Relaxed crystal structures

B2O3 (R3), relaxed in r2SCAN:
{"group": "R3", "cell": {"a": 11.068, "c": 3.569}, "sites": [["B", "3a", 0, 0, 0], ["B", "9b", 0.2061, 0.2402, 1.0407], ["O", "9b", 0.07, 0.1422, -0.0114], ["O", "9b", 0.2953, 0.2115, 0.2329]]}

Ba3ZnO4 (R3m), relaxed in r2SCAN:
{"group": "R3m", "cell": {"a": 7.688, "c": 9.444}, "sites": [["Ba", "9b", 0.1676, 0.8324, 0.3333], ["Zn", "3a", 0, 0, 0.0763], ["O", "3a", 0, 0, 0.4945], ["O", "9b", 0.8604, 0.1396, 0.1204]]}

BaO (Fm-3m), relaxed in PBEsol:
{"group": "Fm-3m", "cell": {"a": 5.49}, "sites": [["Ba", "4a", 0, 0, 0], ["O", "4b", 0.5, 0.5, 0.5]]}

BaO (R3m), relaxed in r2SCAN:
{"group": "R3m", "cell": {"a": 3.879, "c": 58.573}, "sites": [["Ba", "3a", 0, 0, 0], ["Ba", "3a", 0, 0, 0.3888], ["Ba", "3a", 0, 0, 0.7773], ["Ba", "3a", 0, 0, 0.1658], ["Ba", "3a", 0, 0, 0.5542], ["Ba", "3a", 0, 0, 0.9428], ["O", "3a", 0, 0, 0.6947], ["O", "3a", 0, 0, 0.083], ["O", "3a", 0, 0, 0.4715], ["O", "3a", 0, 0, 0.86], ["O", "3a", 0, 0, 0.2484], ["O", "3a", 0, 0, 0.6377]]}

BaO (R3m), relaxed in r2SCAN:
{"group": "R3m", "cell": {"a": 3.965, "c": 58.584}, "sites": [["Ba", "3a", 0, 0, 0.354], ["Ba", "3a", 0, 0, 0.0751], ["Ba", "3a", 0, 0, 0.7962], ["Ba", "3a", 0, 0, 0.5173], ["Ba", "3a", 0, 0, 0.2383], ["Ba", "3a", 0, 0, 0.9585], ["O", "3a", 0, 0, -0.0007], ["O", "3a", 0, 0, 0.7193], ["O", "3a", 0, 0, 0.4404], ["O", "3a", 0, 0, 0.1614], ["O", "3a", 0, 0, 0.8825], ["O", "3a", 0, 0, 0.6035]]}

Ba2ZnO3 (Cmcm), relaxed in r2SCAN:
{"group": "Cmcm", "cell": {"a": 12.506, "b": 5.965, "c": 5.837}, "sites": [["Ba", "8g", 0.1466, 0.2358, 0.25], ["Zn", "4c", 0, 0.7759, 0.25], ["O", "4a", 0, 0, 0], ["O", "8g", 0.1478, 0.6716, 0.25]]}

Sr2ZnO3 (Cmc21), relaxed in r2SCAN:
{"group": "Cmc2_1", "cell": {"a": 11.851, "b": 6.568, "c": 5.276}, "sites": [["Sr", "8b", 0.1567, 0.309, 0.333], ["Zn", "4a", 0, 0.1671, 0.8587], ["O", "8b", 0.1476, 0.3193, 0.8126], ["O", "4a", 0, 0.1087, 0.2266]]}

BaO (P63/mmc), relaxed in r2SCAN:
{"group": "P6_3/mmc", "cell": {"a": 3.87, "c": 19.489}, "sites": [["Ba", "2b", 0, 0, 0.25], ["Ba", "4f", "1/3", "2/3", 0.083], ["O", "2a", 0, 0, 0], ["O", "4f", "1/3", "2/3", 0.6656]]}
